Relaxed structures from a DFT study of Si at the (10-12)[1-210] symmetric tilt grain boundary in hcp Ru

They can include metastable forms and reference structures, such as a clean host or a free molecule. Learned potentials proposed many of the starting structures, and made any amorphous part.

A bicrystal and its third vector (Ru127Si), relaxed in r2SCAN:
128
Lattice="5.4082 6.3328 0 -5.4082 6.3328 0 0 -0.0001 25.3419" pbc="T T T"
Ru 0.002 1.256 0
Ru -2.703 3.848 0
Ru 0.003 3.847 0
Ru 2.705 3.846 0
Ru -2.703 7.588 0
Ru 0.001 7.589 0
Ru 2.705 7.591 0
Ru -0.001 10.18 0
Ru -4.055 5.696 1.309
Ru -1.351 5.696 1.309
Ru 1.352 5.697 1.308
Ru 4.058 5.697 1.308
Ru -1.351 2.964 1.95
Ru 1.354 9.297 1.95
Ru 1.352 2.964 1.953
Ru -1.35 9.297 1.953
Ru 0.001 0.967 2.922
Ru -2.703 7.3 2.924
Ru 0.002 7.299 2.922
Ru 2.705 7.301 2.921
Ru -2.703 4.721 3.442
Ru 0.001 4.721 3.442
Ru 2.705 4.72 3.444
Ru 0.001 11.054 3.442
Ru -1.35 2.733 4.529
Ru 1.354 2.732 4.533
Ru -1.352 9.065 4.533
Ru 1.352 9.066 4.529
Ru -4.056 6.475 5.026
Ru -1.35 6.475 5.026
Ru 1.354 6.475 5.023
Ru 4.056 6.475 5.023
Ru -2.703 4.464 6.071
Ru 0.002 4.463 6.073
Ru 2.705 4.454 6.087
Ru 0 10.796 6.073
Ru 0.001 1.864 6.617
Ru -2.703 8.191 6.624
Ru 0.001 8.197 6.617
Ru 2.705 8.19 6.62
Ru -4.06 6.185 7.662
Ru -1.347 6.185 7.662
Ru 1.352 6.182 7.672
Ru 4.059 6.182 7.672
Ru -1.349 3.589 8.152
Ru 1.351 3.6 8.17
Ru -1.349 9.933 8.17
Ru 1.351 9.922 8.152
Ru 2.705 7.93 9.237
Ru 0.005 1.598 9.253
Ru -2.703 7.943 9.26
Ru -0.003 7.931 9.253
Ru 2.705 5.342 9.778
Ru -2.703 5.369 9.765
Ru 0.001 5.358 9.782
Ru 0.001 11.691 9.782
Ru -1.361 3.374 10.715
Ru 1.363 9.706 10.715
Ru 1.373 3.347 10.772
Ru -1.371 9.679 10.772
Ru -4.047 6.98 11.362
Ru -1.359 6.98 11.362
Ru 1.356 6.966 11.364
Ru 4.054 6.966 11.364
Ru -0.075 2.482 12.671
Ru 2.705 5.034 12.671
Ru -2.703 5.077 12.671
Ru 0.006 5.073 12.671
Si -2.703 8.738 12.671
Ru 0.077 8.815 12.671
Ru 2.705 8.812 12.671
Ru -0.004 11.406 12.671
Ru -4.047 6.98 13.98
Ru -1.359 6.98 13.98
Ru 1.357 6.966 13.977
Ru 4.054 6.966 13.977
Ru 1.373 3.347 14.57
Ru -1.361 3.374 14.627
Ru -1.371 9.679 14.57
Ru 1.363 9.706 14.627
Ru 2.705 5.343 15.563
Ru -2.703 5.369 15.576
Ru 0.001 5.358 15.559
Ru 0.001 11.691 15.559
Ru 0.005 1.599 16.089
Ru -2.703 7.943 16.081
Ru -0.003 7.931 16.089
Ru 2.705 7.93 16.104
Ru -1.349 3.59 17.189
Ru 1.351 3.6 17.171
Ru -1.349 9.933 17.171
Ru 1.351 9.922 17.189
Ru -4.06 6.185 17.679
Ru -1.347 6.185 17.679
Ru 1.352 6.182 17.67
Ru 4.059 6.182 17.67
Ru 0.001 1.864 18.725
Ru -2.703 8.191 18.717
Ru 0.001 8.197 18.725
Ru 2.705 8.19 18.721
Ru -2.703 4.464 19.27
Ru 0.002 4.464 19.269
Ru 2.705 4.455 19.255
Ru 0 10.796 19.269
Ru -4.056 6.475 20.316
Ru -1.35 6.475 20.316
Ru 1.354 6.475 20.319
Ru 4.056 6.475 20.319
Ru -1.35 2.733 20.813
Ru 1.354 2.733 20.809
Ru -1.352 9.065 20.809
Ru 1.352 9.066 20.813
Ru -2.703 4.721 21.9
Ru 0.001 4.721 21.899
Ru 2.705 4.72 21.897
Ru 0.001 11.054 21.899
Ru 0 0.967 22.42
Ru -2.703 7.301 22.418
Ru 0.002 7.3 22.42
Ru 2.705 7.301 22.42
Ru -1.352 2.964 23.392
Ru 1.352 2.964 23.389
Ru -1.35 9.297 23.389
Ru 1.354 9.297 23.392
Ru -4.055 5.696 24.032
Ru -1.351 5.696 24.032
Ru 1.352 5.697 24.034
Ru 4.058 5.697 24.034

A bicrystal and its third vector (Ru63Si), relaxed in r2SCAN:
64
Lattice="5.4082 0 0 2.7041 6.3328 0 0 0 25.3071" pbc="T T T"
Ru 2.706 1.263 0
Ru 5.411 1.26 0.001
Ru 2.706 3.847 0
Ru 5.411 3.851 0
Ru 4.057 5.702 1.309
Ru 6.764 5.702 1.309
Ru 1.354 2.97 1.953
Ru 4.059 2.971 1.952
Ru 2.707 0.971 2.923
Ru 5.411 0.968 2.923
Ru 2.707 4.722 3.447
Ru 5.411 4.726 3.447
Ru 1.355 2.734 4.53
Ru 4.058 2.734 4.53
Ru 1.357 0.147 5.027
Ru 4.056 0.147 5.027
Ru 2.706 4.467 6.073
Ru 5.411 4.459 6.083
Ru 2.707 1.861 6.624
Ru 5.411 1.868 6.621
Ru 4.066 6.187 7.665
Ru 6.756 6.187 7.665
Ru 4.061 3.603 8.164
Ru 6.76 3.603 8.163
Ru 2.706 1.605 9.249
Ru 5.41 1.599 9.256
Ru 2.706 5.354 9.764
Ru 5.411 5.37 9.799
Ru 4.095 3.357 10.748
Ru 6.726 3.357 10.748
Ru 1.333 0.65 11.347
Ru 4.08 0.65 11.348
Si 5.411 2.42 12.654
Ru 2.707 2.49 12.654
Ru 5.411 5.048 12.653
Ru 2.706 5.078 12.654
Ru 1.333 0.65 13.961
Ru 4.08 0.65 13.961
Ru 4.095 3.356 14.56
Ru 6.726 3.356 14.56
Ru 2.706 5.353 15.543
Ru 5.411 5.37 15.509
Ru 2.706 1.604 16.059
Ru 5.41 1.598 16.052
Ru 4.061 3.603 17.144
Ru 6.76 3.603 17.144
Ru 4.066 6.187 17.642
Ru 6.756 6.186 17.642
Ru 2.707 1.86 18.684
Ru 5.411 1.867 18.687
Ru 2.706 4.466 19.235
Ru 5.411 4.458 19.225
Ru 1.357 0.146 20.281
Ru 4.056 0.146 20.281
Ru 1.355 2.734 20.778
Ru 4.058 2.734 20.778
Ru 2.707 4.721 21.861
Ru 5.411 4.725 21.861
Ru 2.707 0.971 22.385
Ru 5.411 0.967 22.384
Ru 1.354 2.969 23.355
Ru 4.059 2.97 23.356
Ru 4.057 5.702 23.999
Ru 6.764 5.703 24

A bicrystal and its third vector (Ru31Si), relaxed in r2SCAN:
32
Lattice="2.7041 0 0 0 6.3328 0 0 -0.0001 25.1962" pbc="T T T"
Ru 0 1.263 0.001
Ru 0 3.851 0.001
Ru 1.352 5.706 1.31
Ru 1.352 2.974 1.95
Ru 0 0.971 2.925
Ru 0 4.725 3.452
Ru 1.352 2.737 4.527
Ru 1.352 0.149 5.028
Ru 0 4.459 6.083
Ru 0 1.864 6.623
Ru 1.352 6.196 7.663
Ru 1.352 3.617 8.162
Ru 0 1.594 9.251
Ru 0 5.347 9.789
Ru 1.352 3.344 10.775
Ru 1.352 0.662 11.304
Si 0 2.38 12.599
Ru 0 5.053 12.599
Ru 1.352 0.662 13.894
Ru 1.352 3.344 14.422
Ru 0 5.347 15.409
Ru 0 1.593 15.947
Ru 1.352 3.616 17.036
Ru 1.352 6.195 17.535
Ru 0 1.864 18.574
Ru 0 4.458 19.115
Ru 1.352 0.149 20.17
Ru 1.352 2.737 20.67
Ru 0 4.724 21.746
Ru 0 0.971 22.272
Ru 1.352 2.973 23.247
Ru 1.352 5.707 23.888
